Relaxed surfaces of Si3N4 (I-43d)

Miller indices refer to the conventional cell with roughly a = 6.5 Å. A slab's termination, or an adsorbate's site, needn't be the most stable one. Unless it was free, the lattice is the bulk crystal's, which may come from another functional.

A (321) slab (48 N and 36 Si atoms), relaxed in r2SCAN with the first 34 atoms held:
84
Lattice="5.5796 0 0 -1.8599 13.918 0 0 0 24.4821" pbc="T T F"
Si 4.185 1.864 10.304
N 2.674 2.734 10.304
N 1.744 9.693 10.304
N -1.046 10.252 10.412
Si 2.325 12.8 10.734
N -0.116 2.92 10.842
Si -0.465 4.598 11.165
N -0.116 7.767 11.272
N 1.279 0.497 11.38
N 4.069 0.497 11.38
Si 1.395 2.237 11.38
Si 2.325 5.716 11.38
Si 1.395 8.575 11.595
N 2.674 7.394 11.703
N 3.603 4.722 12.026
Si -1.395 10.811 12.026
N 2.674 11.681 12.026
N 0.814 5.282 12.133
Si 4.185 7.829 12.456
N -0.116 11.868 12.564
Si -0.465 13.545 12.887
N 1.744 2.796 12.994
Si 4.185 0.746 13.102
N 1.279 9.444 13.102
N 4.069 9.444 13.102
Si 1.395 11.184 13.102
Si 3.255 3.604 13.317
N 4.533 2.423 13.425
Si 0.465 5.841 13.748
N 4.533 6.71 13.748
N 3.603 13.669 13.748
N 2.674 0.311 13.855
Si 0.465 2.858 14.178
N 1.744 6.897 14.286
N -1.074 12.706 6.79
Si 0.308 11.924 7.144
N 1.754 12.903 7.183
N 3.613 3.868 7.796
Si 3.291 12.119 7.799
Si 0.506 1.719 7.896
N 0.349 10.487 7.938
N 2.978 10.489 7.948
Si 3.299 0.352 8.067
N 0.85 3.42 8.165
Si -0.557 4.36 8.408
N 0.802 7.543 8.505
N 1.759 0.755 8.608
N 4.537 1.328 8.647
Si 2.241 6.974 8.919
Si 2.398 3.874 8.952
N 3.634 7.901 9.044
Si 3.244 9.624 9.362
N 3.551 12.798 9.496
Si -0.419 7.228 9.592
Si 0.47 10.646 9.615
N 2.263 5.441 9.682
N -0.544 5.458 9.686
N 0.817 12.414 9.946
Si -0.527 13.509 9.911
Si 1.503 8.619 14.662
N 0.413 4.487 14.817
N 3.216 4.452 14.799
Si 3.223 6.17 14.757
N 1.725 11.737 14.754
Si 4.111 9.661 14.879
Si 3.206 12.674 15.187
N -1.145 11.362 15.268
Si 2.197 0.836 15.492
N 0.781 1.825 15.477
N -0.068 8.735 15.549
N 2.755 9.102 15.594
Si 0.331 12.079 15.642
N 3.345 1.933 16.031
Si 3.371 3.594 16.347
Si 4.951 1.518 16.429
N 3.599 6.57 16.443
Si -0.493 7.363 16.413
N 0.163 13.438 16.524
N 3.019 13.717 16.517
Si 0.521 4.501 16.575
N 0.619 6.278 17.038
N 4.921 3.403 17.108
N 2.122 4.344 17.251
Si 2.31 6.056 17.534
